Relaxed crystal structures

Zn3Bi (Pm-3m), relaxed in r2SCAN+rVV10:
{"group": "Pm-3m", "cell": {"a": 4.255}, "sites": [["Zn", "3c", 0, 0.5, 0.5], ["Bi", "1a", 0, 0, 0]]}

Zn3Bi (P-3), relaxed in r2SCAN+rVV10:
{"group": "P-3", "cell": {"a": 4.43, "c": 9.837}, "sites": [["Zn", "6g", 0.3335, 0.003, 0.1268], ["Bi", "2d", "1/3", "2/3", 0.4133]]}

Zn3Bi (Cmcm), relaxed in r2SCAN+rVV10:
{"group": "Cmcm", "cell": {"a": 5.755, "b": 6.557, "c": 8.662}, "sites": [["Zn", "4c", 0, 0.02, 0.25], ["Zn", "8f", 0, 0.1991, 0.5084], ["Bi", "4c", 0, 0.4929, 0.25]]}

Zn3Bi (R-3m), relaxed in r2SCAN+rVV10:
{"group": "R-3m", "cell": {"a": 5.118, "c": 30.468}, "sites": [["Bi", "3a", 0, 0, 0], ["Bi", "6c", 0, 0, 0.1295], ["Zn", "3b", 0, 0, 0.5], ["Zn", "6c", 0, 0, 0.3346], ["Zn", "18h", 0.5005, 0.4995, 0.0756]]}

Zn3Bi (P-3), relaxed in r2SCAN+rVV10:
{"group": "P-3", "cell": {"a": 4.5, "c": 89.774}, "sites": [["Zn", "6g", 0.3333, 0.0001, 0.0135], ["Zn", "6g", 0.6668, 0.0001, 0.0406], ["Zn", "6g", 0.3334, 0.0001, 0.0676], ["Zn", "6g", 0.6667, 0.0001, 0.0946], ["Zn", "6g", 0.3334, 0.0001, 0.1218], ["Zn", "6g", 0.6666, 0, 0.1489], ["Zn", "6g", 0.3333, 0, 0.176], ["Zn", "6g", 0.6667, 0, 0.2027], ["Zn", "6g", 0.3334, -0.0004, 0.2293], ["Zn", "6g", 0.6689, 0.002, 0.2564], ["Bi", "2d", "1/3", "2/3", 0.4866], ["Bi", "2c", 0, 0, 0.4685], ["Bi", "2d", "2/3", "1/3", 0.4417], ["Bi", "2d", "1/3", "2/3", 0.4236], ["Bi", "2c", 0, 0, 0.3968], ["Bi", "2d", "2/3", "1/3", 0.3787], ["Bi", "2d", "1/3", "2/3", 0.3519], ["Bi", "2c", 0, 0, 0.3338], ["Bi", "2d", "2/3", "1/3", 0.307], ["Bi", "2d", "1/3", "2/3", 0.2887]]}

Zn3Bi (P3), relaxed in r2SCAN+rVV10:
{"group": "P3", "cell": {"a": 4.423, "c": 10.012}, "sites": [["Zn", "3d", 0.3299, -0.0039, 0], ["Zn", "1a", 0, 0, 0.2534], ["Zn", "1b", "1/3", "2/3", 0.2624], ["Zn", "1c", "2/3", "1/3", 0.2384], ["Bi", "1b", "1/3", "2/3", 0.549], ["Bi", "1c", "2/3", "1/3", 0.7164]]}

Zn3Bi (P-3), relaxed in r2SCAN+rVV10:
{"group": "P-3", "cell": {"a": 4.515, "c": 88.249}, "sites": [["Zn", "6g", 0.3333, 0, 0.0137], ["Zn", "6g", 0.6666, -0.0001, 0.041], ["Zn", "6g", 0.3333, -0.0001, 0.0684], ["Zn", "6g", 0.6666, -0.0001, 0.0958], ["Zn", "6g", 0.3333, -0.0001, 0.1231], ["Zn", "6g", 0.6666, -0.0001, 0.1504], ["Zn", "6g", 0.3334, -0.0001, 0.1778], ["Zn", "6g", 0.6668, 0.0002, 0.2052], ["Zn", "6g", 0.3334, -0.0012, 0.2323], ["Zn", "6g", 0.6782, 0.0113, 0.2592], ["Bi", "2d", "1/3", "2/3", 0.4908], ["Bi", "2c", 0, 0, 0.4638], ["Bi", "2d", "2/3", "1/3", 0.4454], ["Bi", "2d", "1/3", "2/3", 0.4185], ["Bi", "2c", 0, 0, 0.4], ["Bi", "2d", "2/3", "1/3", 0.3735], ["Bi", "2d", "1/3", "2/3", 0.3547], ["Bi", "2c", 0, 0, 0.3291], ["Bi", "2d", "2/3", "1/3", 0.3096], ["Bi", "2d", "1/3", "2/3", 0.2861]]}

Zn3Bi (P-1), relaxed in r2SCAN+rVV10:
{"group": "P-1", "cell": {"a": 4.432, "b": 4.953, "c": 43.552, "alpha": 87.58, "beta": 90.73, "gamma": 88.1}, "sites": [["Zn", "2i", 0.048, 0.4125, 0.0738], ["Zn", "2i", 0.0472, 0.9355, 0.0559], ["Zn", "2i", 0.148, 0.3094, 0.1887], ["Zn", "2i", 0.1472, 0.8304, 0.1697], ["Zn", "2i", 0.0593, 0.3522, 0.7687], ["Zn", "2i", 0.0559, 0.8661, 0.7512], ["Zn", "2i", 0.1486, 0.7739, 0.8654], ["Zn", "2i", 0.153, 0.2531, 0.8831], ["Zn", "2i", 0.247, 0.124, 0.995], ["Zn", "2i", 0.2488, 0.6014, 0.0131], ["Zn", "2i", 0.3514, 0.0218, 0.1088], ["Zn", "2i", 0.3534, 0.5004, 0.1264], ["Zn", "2i", 0.4431, 0.3789, 0.2403], ["Zn", "2i", 0.4418, 0.868, 0.2513], ["Zn", "2i", 0.3507, 0.9594, 0.8064], ["Zn", "2i", 0.3574, 0.4431, 0.8221], ["Zn", "2i", 0.4477, 0.3117, 0.9341], ["Zn", "2i", 0.4483, 0.7892, 0.9524], ["Bi", "2i", -0.0072, 0.0795, 0.3889], ["Bi", "2i", 0.0086, 0.0776, 0.4612], ["Bi", "2i", 0.028, 0.2136, 0.3121], ["Bi", "2i", 0.49, 0.365, 0.6844], ["Bi", "2i", 0.4888, 0.3416, 0.613], ["Bi", "2i", 0.5104, 0.5023, 0.5357]]}
